Relaxed structures: amorphous Hf58Zr36Si6 oxide

A learned potential made each cell by melting and quenching, and DFT then relaxed it at 0 K.

A cell of the glass, with its volume free (Hf19O66Si2Zr12), relaxed in r2SCAN+rVV10:
99
Lattice="10.6503 0 0 0 10.6503 0 0 0 10.6503" pbc="T T T"
O 10.367 4.107 0.336
Hf 8.029 8.805 0.627
O 3.961 4.796 0.679
Zr 1.007 8.543 0.7
Hf 4.28 6.831 0.776
O 9.895 9.617 0.83
Hf 5.668 3.747 0.859
O 7.849 3.626 0.978
O 0.089 6.679 1.004
O 6.173 5.756 1.25
O 6.042 8.352 1.237
O 2.908 8.27 1.493
Hf 0.615 2.63 1.57
O 1.782 4.317 1.661
O 7.633 10.481 1.789
O 3.906 0.358 1.86
O 1.176 0.599 1.948
O 9.508 1.863 2.311
O 8.484 7.774 2.342
Hf 5.759 10.231 2.339
O 6.257 2.842 2.601
Zr 9.887 10.541 2.723
O 4.38 6.766 2.818
Hf 6.58 6.935 2.839
O 0.596 8.589 2.871
O 3.742 2.775 2.991
Zr 10.158 6.531 3.035
Hf 8.175 3.442 3.104
O 10.164 4.175 3.278
Hf 2.639 0.948 3.407
O 8.16 5.608 3.414
O 1.411 2.647 3.492
O 1.604 6.251 3.496
Hf 2.457 4.394 3.596
Zr 2.748 7.936 3.562
O 6.082 8.784 3.71
O 5.946 0.631 4.129
Zr 5.237 2.685 4.431
O 3.083 9.841 4.407
O 0.514 0.739 4.546
O 8.942 10.083 4.452
O 8.665 2.199 4.699
O 4.19 4.626 4.736
O 6.99 3.884 4.795
O 6.157 6.365 4.802
Zr 10.597 2.833 4.958
O 10.074 6.477 5.052
O 3.463 1.64 5.243
O 3.61 7.2 5.252
Zr 7.051 9.7 5.272
Si 4.701 6.033 5.428
O 1.405 4.287 5.497
Hf 8.087 5.93 5.557
O 7.946 7.926 5.781
O 9.471 4.245 6.129
Hf 10.227 10.537 6.127
Hf 3.601 0.074 6.402
O 5.654 2.564 6.479
Hf 7.798 2.98 6.525
O 10.504 8.608 6.608
Hf 0.385 5.628 6.673
O 5.483 9.916 6.696
O 1.668 10.482 6.82
O 8.209 10.265 6.919
O 9.646 1.763 6.982
O 4.878 5.837 7.03
O 7.24 4.886 7.12
O 1.757 6.984 7.291
O 9.34 6.404 7.677
O 6.874 7.744 7.942
Zr 8.857 8.413 7.887
O 3.525 8.639 7.997
Hf 1.387 8.948 8.11
O 3.847 1.078 8.253
O 7.184 2.087 8.327
Hf 3.435 6.438 8.253
Hf 5.03 2.796 8.411
O 10.249 10.2 8.399
O 3.48 4.241 8.633
Zr 5.479 9.057 8.615
Hf 8.7 0.789 8.706
O 0.821 4.956 8.695
Zr 6.948 5.883 8.846
O 8.604 4.55 9.331
O 0.122 7.918 9.39
O 7.691 9.756 9.42
O 5.992 4.26 9.528
O 5.081 7.048 9.49
Zr 10.101 6.006 9.812
O 8.275 7.119 10.028
O 1.974 9.808 9.956
O 2.571 6.512 10.132
O 9.372 1.942 10.175
O 4.958 10.062 10.233
Hf 2.233 4.331 10.26
Zr 3.381 0.649 10.443
O 4.84 2.2 10.431
Si 8.944 3.456 10.467
O 1.961 2.324 10.595

A cell of the glass, with its volume free (Hf19O66Si2Zr12), relaxed in r2SCAN+rVV10:
99
Lattice="10.7224 0 0 0 10.7224 0 0 0 10.7224" pbc="T T T"
O 10.228 6.869 0.03
O 10.005 1.264 0.137
O 4.125 5.536 0.149
Hf 2.923 3.766 0.242
Hf 1.291 0.895 0.316
Hf 3.66 9.32 0.378
O 7.203 3.487 0.499
O 2.598 7.564 0.466
Zr 8.216 7.172 0.756
O 5.35 8.263 0.827
Hf 0.739 8.195 0.896
O 6.522 5.965 1.028
O 7.302 0.143 1.075
O 4.803 0.176 1.167
O 2.855 2.045 1.324
O 9.577 9.148 1.431
O 1.599 4.715 1.493
O 2.082 10.02 1.634
O 9.717 3.334 1.672
Hf 4.677 6.57 1.893
O 8.904 5.719 2.1
O 0.755 1.401 2.327
O 4.962 4.299 2.33
O 7.457 8.276 2.545
Zr 5.85 9.661 2.464
Hf 7.168 4.61 2.597
Zr 0.105 5.201 2.636
O 0.547 7.279 2.666
Si 10.231 2.28 2.809
O 4.087 8.308 2.866
Hf 2.719 0.949 2.986
O 7.028 2.754 3.186
Hf 8.945 9.766 3.258
O 9.222 1.196 3.423
O 5.99 6.188 3.422
Si 4.378 4.087 3.841
O 7.141 10.501 3.808
O 4.301 10.649 3.756
O 3.682 2.6 3.85
O 10.658 3.416 3.914
O 3.362 5.354 3.996
O 0.149 9.898 3.981
O 8.031 5.179 4.516
O 9.041 8.13 4.523
Hf 7.273 7.165 4.603
Hf 0.372 7.97 4.633
Zr 7.466 1.591 4.685
O 0.364 5.797 4.761
O 2.015 0.978 4.943
O 5.802 8.482 4.875
Hf 3.96 8.953 4.873
O 2.326 7.755 5.104
O 5.364 3.907 5.173
Zr 3.979 1.845 5.822
Zr 2.392 5.652 5.808
Zr 0.287 0.394 5.943
O 8.288 3.024 5.91
Zr 10.039 4.148 5.867
O 8.813 0.435 5.979
O 6.044 1.358 6.178
O 2.794 3.688 6.184
O 0.161 9.041 6.313
O 3.913 10.389 6.296
Hf 6.986 4.515 6.444
O 6.831 6.555 6.509
O 0.212 2.416 6.716
O 3.516 6.485 7.136
O 0.766 5.009 7.184
O 8.92 5.132 7.184
O 6.774 9.25 7.513
Zr 7.39 0.327 7.618
O 3.283 1.875 7.715
O 1.377 10.631 7.708
Hf 1.694 3.232 7.957
O 9.289 7.632 8.033
O 6.458 3.983 8.241
Hf 3.513 10.605 8.236
Hf 7.205 7.501 8.332
Hf 0.121 9.002 8.293
O 9.199 10.302 8.49
Hf 10.147 5.93 8.735
O 1.135 7.272 8.716
O 5.44 0.453 8.964
O 5.494 6.577 9.015
O 2.547 4.707 9.119
Zr 3.334 6.682 9.107
O 3.695 8.751 9.09
O 10.205 4 9.37
O 7.751 1.421 9.521
O 8.024 5.929 9.689
O 1.615 2.504 9.879
Hf 6.017 4.817 10.007
O 2.908 0.214 10.093
O 7.767 8.59 10.091
O 0.4 9.729 10.244
O 4.806 3.074 10.346
Zr 8.999 2.945 10.449
Zr 8.805 10.337 10.511
Hf 5.926 1.411 10.641

A cell of the glass, with its volume free (Hf19O66Si2Zr12), relaxed in r2SCAN+rVV10:
99
Lattice="10.6853 0 0 0 10.6853 0 0 0 10.6853" pbc="T T T"
O 4.242 7.401 0.055
O 9.929 0.345 0.229
Hf 10.363 6.327 0.326
Hf 4.217 0.556 0.39
Zr 10.131 2.451 0.392
O 3.361 2.424 0.537
O 3.633 4.898 0.607
O 9.993 8.328 0.573
O 8.061 2.404 0.855
Zr 0.812 9.883 1.008
O 7.368 10.416 1.039
Hf 7.794 4.562 1.444
O 5.995 5.636 1.406
O 9.858 4.372 1.482
Zr 2.931 6.609 1.467
O 5.397 1.59 1.61
O 4.853 9.63 1.57
O 2.674 0.149 1.685
Zr 4.781 3.624 1.813
O 2.015 8.403 1.84
O 0.852 2.482 1.904
O 1.038 5.896 1.892
Si 6.43 9.41 1.906
O 6.898 7.935 2.105
Hf 7.229 1.451 2.636
O 6.713 3.403 2.745
O 4.208 7.343 2.876
O 9.128 1.352 2.985
Hf 0.788 4.243 2.982
O 8.071 5.727 3.108
Zr 3.411 9.204 3.142
O 0.616 10.513 3.077
O 3.059 3.216 3.217
Zr 2.113 1.403 3.281
Hf 6.113 6.531 3.337
O 6.528 10.259 3.286
O 4.826 4.892 3.464
O 2.076 5.399 4.349
O 10.201 4.588 4.428
O 3.191 0.164 4.484
O 0.716 2.172 4.533
Zr 9.977 0.554 4.569
O 2.343 8.376 4.75
O 6.756 1.504 4.765
O 4.897 8.965 4.915
O 7.094 7.368 4.962
Hf 3.787 4.385 5.071
Hf 8.726 5.85 5.122
O 8.507 9.895 5.085
Hf 6.459 10.227 5.284
O 6.961 4.89 5.404
O 10.238 7.339 5.449
Hf 1.458 6.831 5.678
O 9.131 2.084 5.758
O 4.458 6.092 5.904
Hf 7.289 3.057 6.014
O 2.553 2.982 6.098
O 5.088 3.09 6.14
Zr 0.183 3.241 6.247
Hf 3.37 9.424 6.207
O 0.099 10.135 6.326
O 5.096 0.263 6.745
O 9.168 4.439 6.723
Zr 9.145 8.755 6.658
Zr 6.05 7.019 6.762
O 1.231 5.153 6.908
O 7.032 9.136 6.987
O 8.327 6.816 7.127
Zr 3.837 1.988 7.259
O 2.108 7.982 7.293
O 2.583 0.236 7.403
O 4.634 8.415 7.645
O 0.315 1.967 7.735
O 7.101 3.321 7.966
Hf 0.703 0.073 8.214
Hf 8.461 5.157 8.542
O 6.417 5.884 8.478
O 9.706 9.414 8.508
Hf 5.896 10.014 8.562
O 3.627 6.005 8.72
O 2.956 3.227 8.752
Zr 1.787 5.201 8.823
O 10.394 5.812 9.047
O 7.64 0.428 9.064
Hf 3.065 8.128 9.201
O 5.213 1.343 9.283
O 9.037 3.358 9.54
Hf 7.113 2.302 9.656
O 6.896 8.658 9.666
O 4.176 9.792 9.666
O 1.547 9.463 9.758
O 1.379 1.317 10.025
Si 2.23 2.688 10.117
Hf 5.206 5.725 10.104
Hf 8.556 9.559 10.218
O 1.097 3.853 10.304
O 1.679 6.786 10.25
O 6.04 3.812 10.578
O 8.374 5.874 10.576

A cell of the glass, with its volume free (Hf19O66Si2Zr12), relaxed in r2SCAN+rVV10:
99
Lattice="10.7147 0 0 0 10.7147 0 0 0 10.7147" pbc="T T T"
Hf 9.712 10.292 0.017
O 6.474 4.402 0.094
Zr 3.414 2.282 0.337
O 0.683 5.631 0.333
Hf 4.735 5.288 0.677
O 5.864 7.126 0.717
O 5.062 1.173 0.846
Hf 4.2 8.38 0.759
Zr 0.173 3.748 0.911
O 8.139 0.742 1
O 8.453 6.267 1.109
O 8.927 8.843 1.188
Zr 10.345 7.198 1.499
O 10.586 0.556 1.617
O 3.544 3.875 1.605
O 6.039 9.547 1.59
Zr 7.73 4.269 1.771
O 2.422 1.537 1.892
Zr 7.318 7.917 1.967
O 3.775 6.925 2.146
O 3.43 9.802 2.122
O 9.467 3.197 2.288
O 5.84 5.007 2.515
O 0.649 8.711 2.478
Hf 1.484 10.568 2.719
Hf 5.101 0.213 2.814
O 1.055 3.898 2.795
Zr 8.755 1.219 2.91
O 7.104 2.623 2.859
O 0.118 6.325 3.315
O 4.575 2.072 3.451
O 8.846 7.793 3.462
Hf 2.711 3.018 3.589
O 8.239 5.083 3.649
O 6.327 7.548 3.718
O 7.032 0.201 3.82
Hf 4.696 6.309 3.769
Zr 10.185 4.474 4.096
O 9.909 10.496 4.128
O 1.533 1.304 4.225
Zr 5.872 3.49 4.288
O 3.937 4.483 4.262
Hf 10.703 8.299 4.376
O 9.494 2.447 4.59
O 1.713 9.567 4.635
O 4.604 10.416 4.722
Hf 7.847 6.726 4.968
O 6.161 5.395 5.238
O 0.955 4.098 5.497
O 4.055 7.067 5.477
Hf 2.817 0.348 5.627
Hf 10.236 1.017 5.659
O 3.203 2.422 5.695
Hf 6.374 0.35 5.794
O 6.433 2.301 5.785
O 0.971 7.218 5.835
O 9.397 5.61 5.869
O 9.312 8.248 5.974
O 8.461 0.745 6.619
O 6.901 7.328 6.665
Hf 2.691 7.674 6.747
O 1.15 0.808 6.847
O 4.547 0.811 6.996
Si 0.673 3.93 7.051
Hf 5.251 6.056 7.072
O 2.723 9.64 7.134
Hf 10.145 6.92 7.228
O 10.322 2.708 7.35
O 5.167 4.11 7.367
O 6.271 9.851 7.408
Hf 3.92 2.693 7.545
O 3.112 5.884 7.651
O 1.969 3.349 7.9
O 4.538 8.016 7.854
O 0.374 5.205 8.025
O 8.037 4.069 8.091
Zr 8.26 2.122 8.18
Hf 4.303 9.982 8.326
O 1.216 7.717 8.418
Zr 6.94 8.27 8.495
Hf 0.926 1.555 8.727
O 8.771 7.077 8.752
O 6.208 6.32 8.906
O 3.154 1.261 9.109
O 6.579 1.538 9.084
O 0.666 10.322 9.267
Zr 2.231 5.35 9.366
O 9.694 1.394 9.467
Si 1.379 8.879 9.55
Zr 7.908 5.314 9.563
O 8.055 9.766 9.572
O 3.759 4.03 9.8
O 5.462 9.35 9.896
O 2.911 9.198 9.967
O 1.345 2.784 10.355
O 3.397 6.599 10.407
Hf 6.604 0.229 10.577
O 9.07 4.018 10.713
O 0.346 8.482 10.711
